Relaxed crystal structures

TlBe2F5 (P321), relaxed in r2SCAN:
{"group": "P321", "cell": {"a": 4.648, "c": 6.108}, "sites": [["Tl", "1b", 0, 0, 0.5], ["Be", "2d", "1/3", "2/3", 0.0937], ["F", "2d", "1/3", "2/3", 0.3392], ["F", "3e", 0.3771, 0, 0]]}

Rb2BiF5 (Cmcm), relaxed in r2SCAN:
{"group": "Cmcm", "cell": {"a": 6.695, "b": 13.566, "c": 6.785}, "sites": [["Rb", "4c", 0, 0.0567, 0.25], ["Rb", "4c", 0, 0.7474, 0.25], ["Bi", "4c", 0, 0.4157, 0.25], ["F", "4c", 0, 0.2639, 0.25], ["F", "16h", 0.2312, 0.3873, 0.0269]]}

Cs2BiF5 (Cmcm), relaxed in r2SCAN:
{"group": "Cmcm", "cell": {"a": 6.948, "b": 14.217, "c": 7.106}, "sites": [["Cs", "4c", 0, 0.0579, 0.25], ["Cs", "4c", 0, 0.7465, 0.25], ["Bi", "4c", 0, 0.4144, 0.25], ["F", "4c", 0, 0.2691, 0.25], ["F", "16h", 0.223, 0.3886, 0.0361]]}

Cs2BiF5 (P-1), relaxed in r2SCAN:
{"group": "P-1", "cell": {"a": 7.016, "b": 7.032, "c": 7.812, "alpha": 65.22, "beta": 89.46, "gamma": 89.89}, "sites": [["Cs", "2i", 0.2469, 0.4452, 0.1293], ["Cs", "2i", 0.2473, 0.7695, 0.4916], ["Bi", "2i", 0.2568, 0.1035, 0.8383], ["F", "2i", 0.0342, 0.3461, 0.7412], ["F", "2i", 0.0547, 0.8674, 0.8145], ["F", "2i", 0.2775, 0.1786, 0.5507], ["F", "2i", 0.4463, 0.3744, 0.7513], ["F", "2i", 0.4884, 0.0876, 0.1612]]}

K2BiF5 (Cmcm), relaxed in r2SCAN:
{"group": "Cmcm", "cell": {"a": 10.967, "b": 6.814, "c": 7.613}, "sites": [["K", "8e", 0.1621, 0, 0], ["Bi", "4c", 0, 0.4033, 0.25], ["F", "4c", 0, 0.0839, 0.25], ["F", "8f", 0, 0.3065, 0.5367], ["F", "8g", 0.2003, 0.3303, 0.25]]}

Tl2AlF5 (P4/mmm), relaxed in r2SCAN:
{"group": "P4/mmm", "cell": {"a": 6.244, "c": 3.728}, "sites": [["Tl", "2e", 0, 0.5, 0.5], ["Al", "1a", 0, 0, 0], ["F", "1b", 0, 0, 0.5], ["F", "4j", 0.2031, 0.2031, 0]]}
